Relaxed structures: amorphous SiO2/HfO2 with an oxide layer of 75% La and 25% Ge

Each slab has the added oxide between SiO2 below and HfO2 above. Learned potentials melted, quenched and relaxed it. DFT then relaxed only its middle, for up to 12 steps.

A slab (Ge2Hf24La6O109Si24), relaxed in r2SCAN:
165
Lattice="10.5 0 0 0 10.5 0 0 0 30" pbc="T T F"
O 7.487 4.775 5.482
O 4.785 4.361 5.591
O 6.222 2.207 5.754
O 9.976 4.324 5.915
O 9.567 6.902 5.947
O 2.153 3.563 5.951
Si 6.265 3.812 6.04
O 0.274 1.742 6.241
Si 8.825 5.439 6.245
O 1.538 8.068 6.167
O 9.984 9.557 6.336
O 6.051 10.086 6.314
O 8.296 1.01 6.408
Si 0.625 3.317 6.485
Si 3.409 4.463 6.474
O 2.889 5.972 6.496
O 4.306 8.141 6.571
Si 6.728 1.001 6.738
Si 10.488 8.053 6.685
Si 9.77 0.587 6.829
Si 2.859 7.511 6.936
Si 5.507 8.925 7.317
O 6.395 3.799 7.661
O 8.242 5.737 7.731
O 6.797 7.999 7.755
O 0.604 3.731 8.04
O 3.838 4.085 8.008
O 0.049 7.833 8.337
O 9.853 0.628 8.436
O 6.477 1.127 8.366
Si 7.15 6.618 8.549
O 2.609 7.785 8.52
O 4.895 9.647 8.636
Si 5.287 4.387 8.67
O 5.663 5.964 8.736
Si 5.46 0.431 9.443
O 1.484 1.669 9.353
Si 1.266 8.042 9.379
Si 1.191 3.264 9.492
Si 0.402 0.53 9.666
O 1.176 9.61 9.867
O 7.821 6.922 9.983
O 4.322 1.418 10.07
O 2.666 3.694 10.139
O 5.249 3.785 10.164
O 0.238 3.868 10.609
O 6.237 10.216 10.642
Si 4.004 2.89 10.75
O 1.344 7.213 10.745
O 10.284 0.884 11.132
Si 7.583 6.986 11.573
O 6.158 6.255 11.88
La 1.529 5.087 11.981
O 7.502 8.514 12.12
Si 6.278 9.574 12.111
O 3.731 2.992 12.329
O 8.802 6.334 12.368
O 2.138 0.574 12.523
Si 0.578 0.979 12.545
La 2.057 8.629 12.616
O 4.934 8.687 12.562
O 3.327 6.564 12.749
Ge 4.994 6.918 12.987
O 6.515 0.309 13.061
O 0.453 2.376 13.393
O 0.542 7.146 13.446
O 10.449 10.252 13.453
O 8.108 2.521 13.639
O 10.245 4.781 13.668
Si 9.673 6.342 13.752
Ge 9.556 3.236 14.202
La 3.251 1.967 14.445
O 5.518 6.45 14.572
Hf 7.184 1.043 14.711
Si 10.458 -0.001 15.083
O 8.824 6.579 15.086
O 5.379 1.736 15.197
O 3.503 9.915 15.42
O 8.994 0.476 15.481
O 6.515 9.634 15.485
O 1.252 0.821 15.592
O 4.36 4.16 15.737
O 0.194 9.055 15.798
O 9.373 3.448 15.892
Si 5.283 5.496 15.872
O 6.703 4.718 16.328
La 8.329 8.662 16.508
Hf 2.012 9.579 16.724
Hf 5.11 10.365 16.706
O 0.281 5.706 16.844
Hf 8.825 5.165 16.867
O 6.785 1.211 17.082
Hf 5.685 2.99 17.112
O 4.781 6.485 17.064
O 4.031 1.659 17.319
O 1.974 7.712 17.445
O 8.092 6.882 17.729
Si 1.1 6.446 17.972
O 3.538 9.745 18.075
O 6.063 9.7 18.445
O 1.125 0.014 18.454
O 4.944 4.153 18.64
O 8.944 9.98 18.624
O 7.138 2.975 18.714
O 9.05 4.735 18.78
O 2.231 5.503 18.777
Hf 4.449 6.09 18.972
Hf 7.295 0.828 19.197
Hf 3.347 0.988 19.156
O 0.185 7.106 19.17
Si 10.222 0.255 19.31
O 9.581 1.739 19.415
O 2.078 2.408 19.616
O 5.146 1.564 19.704
O 6.107 7.09 19.687
La 8.461 6.841 19.972
La 1.789 8.534 20.133
O 3.749 7.543 20.151
Hf 8.828 3.422 20.269
Hf 1.969 4.145 20.332
Hf 5.375 8.892 20.257
Hf 5.772 3.353 20.386
O 3.67 10.146 20.733
O 0.1 4.592 20.847
O 3.863 4.719 20.808
O 7.263 4.791 20.828
O 7.034 9.947 20.78
O 0.153 10.179 20.762
O 7.345 2.1 20.895
O 1.943 3.541 22.465
O 5.446 3.538 22.464
O 8.94 3.54 22.462
O 1.948 8.791 22.469
O 5.441 8.789 22.463
O 8.942 8.789 22.466
O 1.943 0.819 22.661
O 5.441 0.817 22.662
O 8.943 0.816 22.66
O 1.944 6.069 22.66
O 5.444 6.066 22.657
O 8.944 6.068 22.66
Hf 0.193 4.956 22.947
Hf 3.693 4.954 22.946
Hf 7.192 4.954 22.946
Hf 7.191 10.204 22.948
Hf 0.193 10.206 22.95
Hf 3.692 10.204 22.951
Hf 1.943 2.292 24.05
Hf 8.942 2.292 24.047
Hf 5.444 7.541 24.048
Hf 5.442 2.292 24.05
Hf 1.945 7.54 24.052
Hf 8.944 7.541 24.051
O 0.19 3.588 24.421
O 3.694 3.587 24.422
O 7.193 3.588 24.424
O 0.192 8.837 24.425
O 3.696 8.836 24.428
O 7.19 8.838 24.422
O 0.192 1.147 24.475
O 3.691 1.145 24.477
O 7.193 1.146 24.472
O 0.194 6.395 24.474
O 3.695 6.393 24.473
O 7.194 6.395 24.472

A slab (Ge2Hf24La6O109Si24), relaxed in r2SCAN:
165
Lattice="10.5 0 0 0 10.5 0 0 0 29" pbc="T T F"
O 8.751 1.072 5.004
O 0.899 1.515 5.121
O 9.747 3.645 5.211
O 7.981 8.925 5.281
O 6.188 0.344 5.481
O 3.649 1.097 5.536
O 9.071 6.394 5.488
Si 9.928 2.061 5.591
Si 7.746 10.481 5.721
O 7.373 4.471 5.86
Si 8.949 4.845 5.993
Si 2.13 1.106 6.119
Si 8.864 7.868 6.163
O 10.311 8.581 6.242
Si 5.07 1.144 6.334
O 5.533 2.681 6.5
O 1.906 10.106 6.696
Si 6.373 3.944 7.011
O 9.815 1.931 7.22
O 8.029 0.079 7.327
O 2.064 2.247 7.253
O 5.334 5.141 7.352
Si 0.784 9.171 7.379
O 9.45 4.824 7.55
O 8.181 7.773 7.648
O 4.922 0.519 7.834
O 1.421 7.861 8.065
Si 9.256 0.728 8.159
O 7.304 3.575 8.304
O 10.433 10.126 8.391
O 3.167 4.187 8.501
Si 4.35 5.271 8.62
Si 2.384 2.801 8.716
O 3.718 6.763 8.7
Si 8.43 4.679 8.819
Si 7.821 7.572 9.208
Si 4.434 0.891 9.319
O 7.566 5.962 9.252
Si 2.201 7.127 9.266
O 6.403 8.359 9.424
O 2.96 1.504 9.491
O 1.067 3.185 9.538
O 8.796 1.399 9.553
O 1.236 5.852 9.562
O 5.335 2.125 9.805
O 5.172 4.731 9.998
O 9.414 4.414 10.073
Si 0.523 4.548 10.177
O 4.572 10.062 10.197
O 8.838 8.065 10.327
O 2.475 7.965 10.602
Si 5.965 9.36 10.597
Si 5.596 3.369 10.787
O 7.01 0.098 10.854
Si 7.936 1.446 10.913
O 7.149 2.9 11.223
O 0.904 4.583 11.735
O 5.959 8.59 11.994
Ge 2.2 8.79 12.11
O 0.692 9.57 12.134
O 4.787 3.334 12.198
O 8.79 1.202 12.256
La 9 9.053 12.387
O 3.545 9.722 12.663
Si 1.068 4.37 13.282
O 2.283 7.546 13.425
Si 6.107 7.786 13.407
O 5.142 6.531 13.477
Si 4.008 3.185 13.616
O 2.671 4.197 13.64
O 7.656 7.665 13.694
O 3.459 1.718 13.833
O 0.077 3.325 13.976
La 8.107 2.434 14.098
O 0.652 5.763 14.098
Si 1.109 7.327 14.517
O 10.379 8.319 14.532
Hf 3.829 10.413 14.455
O 5.51 8.882 14.611
O 4.875 3.674 14.891
O 7.801 4.62 14.914
O 8.126 10.41 14.855
La 3.914 5.91 15.175
O 2.196 10.113 15.382
O 5.536 0.72 15.553
Ge 6.679 9.853 15.653
La 0.03 10.337 15.745
La 10.107 4.661 15.98
O 1.833 7.087 15.959
O 9.213 2.319 16.11
Si 7.309 5.484 16.195
O 5.911 6.288 16.34
O 8.595 6.485 16.436
O 6.806 9.073 17.222
La 5.274 2.5 17.257
O 7.378 4.308 17.402
O 3.258 3.696 17.671
O 0.174 8.782 17.687
O 3.673 6.287 17.827
O 3.69 8.775 17.806
O 0.234 0.979 17.938
O 3.476 1.05 17.908
O 7.291 1.249 17.919
O 0.303 3.516 17.93
O 0.244 6.174 17.936
Hf 1.985 7.575 18.083
Hf 9.009 2.27 18.167
Hf 9.084 7.43 18.207
Hf 5.359 7.54 18.156
Hf 1.949 2.325 18.423
O 7.203 6.764 18.559
O 5.449 3.868 19.271
Hf 3.663 4.908 19.389
O 8.791 9.1 19.375
Hf 3.722 10.187 19.385
Hf 7.078 10.355 19.404
O 8.84 3.809 19.518
Hf 0.232 4.891 19.528
Hf 7.107 4.976 19.458
O 5.525 9.028 19.535
Hf 0.152 10.098 19.454
O 1.897 9.016 19.562
O 1.949 6.301 19.818
O 5.396 0.998 19.895
O 8.994 1.06 19.891
O 1.968 3.72 19.884
O 5.232 6.316 19.897
O 9.17 6.32 19.932
O 1.899 0.999 19.956
O 0.185 5.139 21.567
O 3.677 5.132 21.564
O 7.178 5.133 21.562
O 0.178 10.389 21.562
O 3.679 10.384 21.56
O 7.183 10.383 21.561
O 0.18 2.417 21.753
O 3.68 2.41 21.757
O 7.182 2.409 21.756
O 0.182 7.665 21.756
O 3.68 7.659 21.759
O 7.182 7.659 21.757
Hf 1.928 1.298 22.042
Hf 5.43 1.296 22.044
Hf 8.932 1.297 22.046
Hf 5.43 6.546 22.048
Hf 8.932 6.548 22.047
Hf 1.93 6.546 22.051
Hf 0.181 3.883 23.148
Hf 3.68 3.881 23.148
Hf 7.181 3.881 23.146
Hf 0.181 9.135 23.146
Hf 3.681 9.133 23.145
Hf 7.182 9.132 23.145
O 1.931 5.176 23.527
O 5.429 5.174 23.52
O 8.928 5.175 23.518
O 1.929 10.427 23.515
O 5.43 10.425 23.517
O 8.929 10.425 23.521
O 1.929 2.733 23.572
O 5.431 2.733 23.57
O 8.932 2.734 23.574
O 1.931 7.986 23.575
O 5.431 7.984 23.571
O 8.932 7.984 23.573

A slab (Ge2Hf24La6O109Si24), relaxed in r2SCAN:
165
Lattice="10.5 0 0 0 10.5 0 0 0 30" pbc="T T F"
O 8.5 3.417 5.161
O 6.526 1.433 5.679
Si 7.221 2.867 6.081
O 3.839 0.305 6.249
O 5.876 3.805 6.294
Si 5.399 0.698 6.646
Si 9.366 3.855 6.551
O 9.153 5.465 6.703
O 0.466 3.497 6.771
O 6.089 9.77 6.913
O 1.533 9.385 7.1
Si 2.679 0.043 7.397
O 8.234 2.994 7.433
O 3.312 3.668 7.394
O 7.688 7.738 7.491
O 1.906 1.447 7.629
Si 4.943 3.433 7.604
Si 1.785 3.06 7.696
O 5.182 1.82 7.836
Si 8.811 6.591 7.824
O 10.291 7.312 8.016
Si 6.584 8.789 8.081
Si 1.046 8.331 8.279
O 2.461 7.602 8.722
O 5.242 8.067 8.703
O 3.459 9.999 8.743
O 5.672 4.279 8.784
O 8.081 5.749 9.021
O 7.314 9.8 9.13
O 1.367 3.552 9.192
Si 3.756 8.474 9.275
O 0.505 9.265 9.493
Si 6.826 4.96 9.669
O 3.603 3.169 10.705
Si 2.003 3.577 10.67
O 7.458 3.841 10.656
O 6.035 5.982 10.659
Si 7.52 9.674 10.749
O 0.179 6.901 10.846
Si 10.348 8.485 10.805
O 8.767 8.674 10.812
O 3.784 8.348 10.899
O 6.286 8.82 11.265
O 1.801 5.009 11.38
O 1.176 2.513 11.574
O 7.658 0.453 11.743
O 9.706 4.636 11.768
Si 0.426 5.718 11.94
Si 4.958 8.453 12.027
Si 4.43 3.051 12.127
Si 8.225 4.132 12.057
O 5.648 2.006 12.214
Si 5.886 5.738 12.249
O 0.283 9.013 12.241
O 2.041 0.302 12.544
O 4.915 4.51 12.592
Si 7.077 1.511 12.866
Si 1.863 1.858 12.877
O 8.126 2.772 12.909
O 7.367 5.329 12.862
O 5.239 7.075 12.867
O 4.716 9.588 13.141
O 3.274 2.643 13.183
Si 1.264 9.597 13.315
O 0.543 6.023 13.498
O 2.429 8.58 13.84
O 1.091 2.114 14.286
O 6.941 1.017 14.411
Si 3.715 9.438 14.395
O 0.483 10.137 14.605
O 3.28 0.379 14.909
La 1.348 4.518 15.111
Ge 1.66 0.833 15.553
O 3.505 5.258 15.614
O 4.401 8.564 15.576
O 8.032 8.215 15.808
O 6.68 3.436 15.985
La 7.681 5.683 15.973
Ge 7.048 1.726 16.115
O 9.842 4.072 16.334
O 2.195 2.269 16.459
Hf 3.67 6.981 16.562
La 10.273 8.549 16.801
O 8.35 0.893 16.947
La 4.282 3.391 16.872
La 6.491 9.139 16.924
O 1.477 10.2 16.889
O 5.598 1.121 16.992
O 1.709 7.02 16.967
O 5.588 6.482 17.101
O 9.049 6.465 17.391
O 1.578 4.459 17.693
Si 0.06 3.89 17.759
O 10.359 2.422 18.493
O 3.66 7.442 18.65
La 1.892 0.999 18.785
O 3.85 2.378 18.899
O 3.843 4.979 18.908
O 10.212 10.082 18.912
O 7.063 2.34 19.027
O 7.101 7.674 18.985
O 3.933 10.182 18.984
O 7.056 10.271 19.04
O 10.092 4.793 19.054
O 7.091 5.08 19.058
Hf 1.876 6.346 19.06
O 0.104 7.43 19.112
Hf 8.734 1.09 19.154
Hf 5.425 6.354 19.306
Hf 5.41 1.12 19.389
Hf 8.754 6.405 19.395
Hf 3.602 3.713 20.528
O 1.816 2.636 20.612
Hf 7.112 3.708 20.582
O 1.976 7.803 20.569
Hf 0.125 8.95 20.572
Hf 3.613 8.993 20.553
Hf 7.114 8.992 20.628
O 8.915 2.538 20.687
Hf 0.098 3.642 20.691
O 5.299 7.841 20.725
O 1.798 5.151 20.83
O 5.34 2.597 20.87
O 8.838 7.87 20.858
O 5.349 5.134 21.01
O 1.811 10.28 20.958
O 8.774 10.421 20.995
O 8.792 5.115 21.094
O 5.403 10.394 21.068
O 0.085 4 22.687
O 3.583 3.993 22.689
O 7.079 3.997 22.692
O 0.084 9.25 22.688
O 3.584 9.244 22.68
O 7.084 9.248 22.684
O 0.085 1.276 22.875
O 3.585 1.271 22.883
O 7.086 1.276 22.877
O 0.083 6.527 22.886
O 3.583 6.519 22.876
O 7.085 6.523 22.879
Hf 1.834 0.158 23.166
Hf 5.336 0.158 23.166
Hf 8.835 0.159 23.167
Hf 1.831 5.408 23.171
Hf 5.334 5.404 23.17
Hf 8.835 5.41 23.173
Hf 0.086 2.743 24.269
Hf 3.585 2.742 24.273
Hf 7.085 2.741 24.273
Hf 0.085 7.997 24.273
Hf 3.585 7.992 24.264
Hf 7.085 7.995 24.267
O 1.83 4.035 24.645
O 5.33 4.037 24.649
O 8.836 4.035 24.643
O 1.837 9.287 24.639
O 5.333 9.287 24.638
O 8.834 9.289 24.641
O 1.833 1.593 24.695
O 5.337 1.595 24.694
O 8.835 1.593 24.695
O 1.836 6.846 24.697
O 5.334 6.845 24.69
O 8.832 6.847 24.701

A slab (Ge2Hf24La6O109Si24), relaxed in r2SCAN:
165
Lattice="10.5 0 0 0 10.5 0 0 0 29" pbc="T T F"
O 1.021 2.878 5.292
O 8.848 3.365 5.272
O 9.662 0.844 5.422
O 8.934 8.699 5.419
O 3.728 3.622 5.457
O 1.872 5.429 5.479
O 8.555 5.945 5.501
O 5.6 1.878 5.76
Si 10.038 2.383 5.811
O 6.349 4.383 5.753
Si 2.183 3.877 5.887
Si 7.954 4.515 6.018
O 3.03 7.819 6.106
Si 5.149 3.364 6.205
Si 9.135 7.288 6.22
Si 8.817 10.15 6.154
O 4.617 9.996 6.274
O 7.244 10.468 6.271
Si 1.817 6.752 6.434
O 0.26 7.228 6.398
Si 5.798 0.552 6.65
Si 4.233 8.568 6.941
O 5.679 7.827 7.136
O 10.024 2.492 7.439
O 2.139 3.711 7.508
O 8.171 4.303 7.633
O 8.223 7.359 7.579
O 9.385 9.998 7.655
O 4.959 3.397 7.833
O 2.187 6.271 7.945
O 5.723 0.973 8.232
Si 6.803 7.678 8.305
O 3.126 0.893 8.421
Si 9.48 3.697 8.381
O 0.044 4.913 8.484
Si 1.66 4.864 8.54
O 3.749 8.803 8.455
O 1.15 9.013 8.452
Si 4.475 1.951 8.635
Si 10.202 9.527 8.936
Si 2.591 9.832 8.859
O 6.918 9.084 9.14
O 6.235 6.674 9.461
O 0.249 0.416 9.742
O 9.024 3.165 9.862
O 2.174 4.63 10.045
O 9.278 8.778 10.018
O 8.008 0.746 10.193
O 4.467 2.446 10.15
Si 7.859 9.642 10.334
O 2.473 9.801 10.458
Si 1.35 0.355 10.943
Si 8.354 2.156 10.968
Si 5.579 6.715 10.968
O 4.364 5.628 11.108
O 2.226 1.684 11.238
Si 2.729 5.594 11.23
O 2.129 7.077 11.239
Si 3.846 1.795 11.495
O 5.018 8.177 11.451
O 4.639 0.37 11.681
O 7.096 2.613 11.858
O 7.579 9.285 11.871
O 6.706 6.168 11.986
O 9.422 1.792 12.178
O 0.602 10.363 12.269
Si 4.535 9.401 12.416
La 8.694 7.198 12.734
O 4.039 2.745 12.774
O 2.279 5.156 12.758
O 3.03 9.164 12.977
Si 10.448 1.018 13.192
Hf 2.044 7.416 13.256
La 6.124 4.339 13.489
O 0.227 8.026 13.514
La 7.254 0.544 13.56
O 1.073 1.972 13.785
O 5.395 9.643 13.788
Hf 2.574 3.505 14.14
O 8.914 5.421 14.106
O 9.552 0.333 14.376
O 7.034 2.517 14.794
O 4.135 4.55 14.756
O 3.167 7.405 14.89
O 8.239 8.317 14.904
O 6.292 6.21 15.186
O 0.976 4.046 15.321
Hf 10.254 8.746 15.523
La 3.504 9.772 15.475
O 3.062 2.137 15.615
O 1.278 10.015 15.702
Hf 9.929 5.231 15.797
O 0.434 6.913 15.832
Ge 7.339 7.303 16.073
La 0.64 1.743 16.279
Si 7.239 2.708 16.402
La 4.276 6.142 16.421
O 8.412 3.813 16.694
O 5.809 3.188 17.003
O 8.46 6.333 17.024
O 4.823 0.526 17.096
O 7.81 1.341 17.072
O 6.255 8.24 17.077
Hf 3.965 2.449 17.407
O 9.642 8.865 17.386
O 2.956 4.356 17.645
O 3.651 8.33 17.57
O 2.402 1.315 17.997
O 10.45 4.652 17.975
Hf 5.396 9.636 18.324
O 10.282 1.315 18.401
Hf 8.46 4.878 18.655
O 6.422 5.279 18.758
Hf 8.329 1.11 19.015
Hf 1.585 4.753 19.057
O 1.256 6.824 19.187
Hf 10.083 8.226 19.175
O 6.7 0.066 19.302
Hf 2.782 8.159 19.311
O 1.295 9.459 19.338
Hf 1.299 1.093 19.598
O 4.358 3.17 19.563
Ge 5.053 4.761 19.626
O 8.48 3.05 19.654
O 3.869 6.152 19.705
O 9.051 6.484 19.734
O 3.956 9.757 19.795
O 1.532 3.024 19.945
O 9.176 9.902 19.851
O 0.007 1.183 21.419
O 5.26 1.186 21.438
O 0.007 4.678 21.423
O 5.258 4.685 21.438
O 0.008 8.184 21.421
O 5.26 8.18 21.437
O 2.732 1.182 21.626
O 7.979 1.179 21.622
O 2.733 4.679 21.628
O 7.978 4.681 21.616
O 2.734 8.184 21.627
O 7.979 8.179 21.613
Hf 3.85 2.93 21.924
Hf 9.096 2.931 21.901
Hf 3.851 6.432 21.921
Hf 9.098 6.43 21.901
Hf 3.848 9.933 21.92
Hf 9.096 9.93 21.9
Hf 1.255 1.18 23.009
Hf 6.515 1.178 23.02
Hf 1.259 4.677 23.011
Hf 6.515 4.68 23.017
Hf 1.259 8.181 23.008
Hf 6.517 8.177 23.015
O 2.407 2.928 23.445
O 5.221 2.934 23.397
O 7.663 2.931 23.433
O 10.465 2.929 23.376
O 2.406 6.43 23.437
O 5.219 6.431 23.397
O 7.664 6.43 23.431
O 10.466 6.431 23.375
O 2.404 9.93 23.441
O 5.219 9.933 23.392
O 7.663 9.924 23.434
O 10.463 9.936 23.374

A slab (Ge2Hf24La6O109Si24), relaxed in r2SCAN:
165
Lattice="10.5 0 0 0 10.5 0 0 0 29" pbc="T T F"
O 0.058 4.29 5.041
O 0.013 8.662 5.033
O 9.067 2.102 5.149
O 8.322 10.027 5.112
O 1.52 6.485 5.284
O 8.272 7.332 5.307
O 6.614 1.457 5.43
O 2.605 4.09 5.406
O 2.578 8.879 5.372
O 8.034 4.657 5.503
Si 9.26 3.594 5.71
Si 9.034 8.709 5.682
Si 8.101 0.973 5.785
Si 1.323 4.971 5.78
Si 1.286 8.006 5.761
O 4.821 10.1 5.796
O 4.25 2.17 5.89
O 4.728 7.453 5.927
O 4.949 4.838 6.228
Si 3.943 8.838 6.223
Si 5.319 1.043 6.286
Si 3.852 3.66 6.318
Si 8.076 6.075 6.31
Si 5.199 6.271 6.933
O 6.773 6.34 7.194
O 9.481 3.463 7.327
O 9.126 8.83 7.307
O 8.233 0.871 7.408
O 1.112 4.947 7.409
O 9.29 6.03 7.391
O 1.049 8.034 7.374
O 3.565 8.89 7.802
O 5.707 0.946 7.876
O 3.523 3.583 7.878
Si 10.117 4.784 8.031
Si 10.39 8.672 8.309
O 4.507 6.543 8.38
Si 7.152 0.854 8.627
O 1.491 1.993 8.655
O 0.256 10.182 8.717
Si 2.745 2.983 9.114
Si 3.835 7.834 9.073
Si 0.782 0.879 9.614
O 7.609 2.069 9.615
O 9.825 4.767 9.601
O 10.048 7.779 9.595
O 6.959 10.066 9.626
O 3.883 2.087 9.812
O 2.708 7.027 9.972
O 2.334 4.232 10.115
O 4.794 8.627 10.107
O 10.123 1.717 10.371
O 7.129 5.176 10.487
O 1.814 0.272 10.695
Si 8.707 5.026 10.762
Si 5.864 9.636 10.763
Si 8.615 2.009 10.902
Si 2.905 5.642 10.862
O 4.5 5.553 11.185
Si 9.912 7.818 11.226
Si 4.462 1.909 11.298
O 5.109 0.429 11.399
O 5.585 3.006 11.623
O 8.845 3.573 11.578
O 9.29 6.277 11.613
O 8.86 9.022 11.574
Ge 5.925 4.729 11.739
O 0.748 8.065 11.991
O 8.107 1.124 12.089
O 6.438 8.948 12.145
Si 2.121 0.587 12.261
O 3.129 1.945 12.252
O 2.096 5.598 12.252
La 0.727 3.769 12.694
Si 7.908 9.187 12.894
O 0.792 1.173 12.974
O 2.808 9.93 13.114
O 6.541 4.873 13.344
O 8.566 8.115 13.944
La 1.657 7.728 14.008
La 7.716 2.276 14.166
O 7.512 10.225 14.157
O 5.379 1.791 14.339
La 4.863 10.146 14.422
O 1.486 2.954 14.683
O 9.405 3.938 14.696
O 0.416 5.876 14.66
O 3.884 7.848 14.853
La 8.104 6.06 15.014
Hf 0.943 0.95 15.054
O 0.343 9.46 15.159
O 9.496 1.136 15.271
La 4.668 3.622 15.536
O 2.874 0.419 15.737
Hf 8.937 9.677 15.688
Hf 0.643 4.374 15.83
O 6.093 5.587 16.067
O 2.64 4.699 16.186
O 6.764 2.855 16.449
Ge 3.824 7.957 16.588
O 8.189 8.031 16.574
O 1.997 7.439 16.774
O 5.312 9.008 16.787
O 0.976 1.511 17.161
O 8.2 0.61 17.468
Hf 2.836 0.734 17.651
O 4.625 1.526 17.732
O 0.607 4.988 17.714
O 8.227 5.756 17.767
O 4.567 4.264 17.905
O 4.327 6.797 17.9
O 3.201 9.217 17.94
O 9.962 9.361 17.918
Hf 6.114 5.509 17.999
Hf 6.646 1.821 18.058
Hf 2.773 5.184 18.138
Hf 1.245 8.292 18.408
O 9.451 2.954 18.527
Hf 8.531 7.9 18.537
Hf 9.908 1.021 18.586
Hf 9.561 4.875 18.934
O 6.582 7.355 18.902
O 10.227 7.037 19.031
Hf 5.099 8.816 18.953
O 1.431 10.325 19.127
O 6.877 3.637 19.181
O 6.253 10.386 19.202
O 2.32 3.65 19.328
O 2.208 6.757 19.498
O 8.508 0.993 20.273
O 0.466 1.574 20.527
O 3.606 9.3 20.497
O 0.197 4.83 20.684
O 8.461 5.898 20.734
O 5.044 5.112 20.85
O 8.633 8.729 20.79
O 5.948 8.487 20.931
Hf 1.552 3.281 21.096
Hf 6.536 3.594 21.117
Hf 1.837 10.436 21.131
Hf 6.978 10.332 21.199
O 5.841 1.672 21.271
Hf 1.444 6.543 21.353
O 0.986 8.512 21.467
O 2.864 1.832 21.623
Hf 7.115 7.016 21.878
Hf 9.535 1.517 22.041
O 2.48 4.738 22.102
O 8.169 3.012 22.163
Hf 9.324 4.825 22.259
Hf 4.323 8.652 22.334
Hf 9.708 8.796 22.5
O 7.046 5.088 22.565
O 3.027 7.066 22.56
O 0.356 0.068 22.652
Hf 4.45 1.423 22.704
O 0.132 3.206 22.684
Hf 4.334 5.325 22.665
O 10.407 6.485 22.744
O 8.358 10.474 22.707
O 5.642 10.233 22.825
O 3.128 10.214 22.864
O 5.412 7.038 23.098
O 4.781 3.373 23.179
O 8.174 7.774 23.271

A slab (Ge2Hf24La6O109Si24), relaxed in r2SCAN:
165
Lattice="10.5 0 0 0 10.5 0 0 0 29" pbc="T T F"
O 4.976 3.59 5.076
O 7.311 4.863 5.128
O 5.118 6.359 5.136
O 6.064 8.851 5.188
O 5.819 0.955 5.277
O 8.28 0.032 5.409
O 8.697 2.614 5.382
O 0.345 1.408 5.455
O 3.318 1.573 5.554
Si 5.746 4.946 5.593
Si 4.845 2.131 5.828
O 3.46 8.271 5.791
Si 6.719 10.214 5.813
Si 8.514 4.124 5.94
O 9.864 5.05 5.886
Si 5.002 7.804 5.866
Si 9.296 1.217 5.958
Si 1.825 1.175 6.132
O 1.703 10.051 6.138
O 1.164 7.209 6.343
Si 2.095 8.552 6.618
Si 0.31 5.913 6.917
O 5.679 4.941 7.225
O 5.481 2.404 7.338
O 1.847 2.175 7.42
O 7.958 3.794 7.436
O 5.318 7.782 7.466
O 6.62 9.999 7.45
O 9.252 0.925 7.588
O 1.253 4.799 7.65
Si 6.4 3.652 7.909
O 9.771 6.56 7.943
O 2.117 8.838 8.217
Si 1.799 3.466 8.399
Si 5.643 9.071 8.399
O 8.858 8.914 8.617
O 4.357 10.012 8.717
Si 9.203 10.493 8.907
O 3.213 4.049 9.06
Si 9.444 7.508 9.172
O 2.417 6.516 9.437
O 6.439 3.758 9.51
O 0.836 3 9.618
Si 1.821 8 9.572
O 0.13 0.23 9.658
O 2.481 1.077 9.682
O 6.061 8.369 9.835
O 8.042 0.506 9.948
Si 3.957 0.571 9.91
O 5.155 1.632 9.963
O 0.284 7.861 9.977
Si 3.315 5.341 10.067
O 8.483 6.663 10.111
Si 0.941 1.509 10.332
O 4.794 6.006 10.28
Si 5.863 2.857 10.7
O 2.438 8.766 10.822
Si 5.618 7.24 10.968
Si 8.345 1.289 11.33
O 9.771 2.001 11.264
O 4.054 0.069 11.528
O 2.716 4.852 11.528
O 7.125 2.393 11.652
O 4.896 3.528 11.751
O 1.541 1.606 11.865
Ge 8.524 6.421 11.852
O 6.771 6.756 11.993
O 4.63 8.01 12.023
Si 3.469 9.088 11.984
O 9.098 4.882 12.329
O 8.108 0.487 12.713
Si 3.803 4.306 12.673
O 9.286 7.651 12.783
La 0.201 3.507 12.978
Hf 2.717 1.057 13.375
O 2.75 9.459 13.37
O 4.392 5.487 13.5
O 3.087 3.129 13.576
Hf 7.254 2.074 14.029
La 8.031 9.027 14.027
O 1.202 1.032 14.56
O 8.909 2.863 14.56
O 5.928 3.331 14.715
O 6.009 8.54 14.846
O 4.094 1.046 14.919
O 1.843 6.5 15.007
O 6.859 0.614 15.254
O 0.869 3.931 15.274
La 4.865 6.561 15.441
La 1.417 8.704 15.564
O 9.525 9.517 15.679
Hf 4.309 2.931 15.833
Hf 5.096 9.973 15.812
Si 1.744 5.176 15.916
O 3.643 8.659 16.041
O 3.31 4.708 16.143
O 7.34 5.915 16.359
Hf 1.079 1.692 16.477
La 9.075 4.443 16.504
O 2.738 2.388 17.091
O 0.757 5.573 17.178
O 1.405 10.467 17.305
O 5.372 2.431 17.418
Ge 9.158 9.383 17.405
O 10.28 2.649 17.594
O 7.738 8.402 17.645
O 5.562 10.054 17.722
O 5.187 6.271 17.798
O 0.085 8.486 17.875
O 8.634 0.398 18.134
Hf 7.182 6.654 18.196
Hf 6.752 1.283 18.34
O 8.929 5.743 18.582
O 7.885 2.763 18.969
O 3.155 8.161 19.121
O 2.474 5.207 19.194
Hf 0.461 5.862 19.197
Hf 1.454 9.482 19.227
La 3.495 2.723 19.443
O 3.1 0.253 19.458
Hf 9.722 2.288 19.51
Hf 4.181 6.116 19.52
Hf 4.637 9.469 19.488
O 0.42 0.678 19.947
O 5.113 4.335 19.891
O 5.741 7.668 19.932
O 5.809 0.743 19.973
O 0.265 3.983 19.975
O 0.733 7.651 20.058
O 4.383 2.446 21.645
O 9.634 2.442 21.644
O 4.386 5.939 21.639
O 9.633 5.944 21.64
O 4.383 9.455 21.637
O 9.632 9.454 21.636
O 1.659 2.444 21.843
O 6.909 2.441 21.833
O 1.656 5.941 21.837
O 6.907 5.937 21.84
O 1.656 9.445 21.833
O 6.905 9.44 21.837
Hf 0.54 0.694 22.128
Hf 5.79 0.691 22.125
Hf 0.542 4.19 22.131
Hf 5.79 4.187 22.131
Hf 0.543 7.694 22.123
Hf 5.796 7.689 22.127
Hf 3.127 2.442 23.231
Hf 8.374 2.438 23.226
Hf 3.128 5.941 23.222
Hf 8.378 5.938 23.225
Hf 3.127 9.446 23.221
Hf 8.379 9.443 23.222
O 4.416 0.694 23.599
O 9.665 0.69 23.601
O 4.418 4.193 23.603
O 9.666 4.193 23.599
O 1.981 7.693 23.645
O 4.42 7.695 23.592
O 9.67 7.695 23.593
O 1.974 0.691 23.654
O 7.223 0.691 23.651
O 1.978 4.195 23.657
O 7.226 4.186 23.655
O 7.231 7.689 23.651
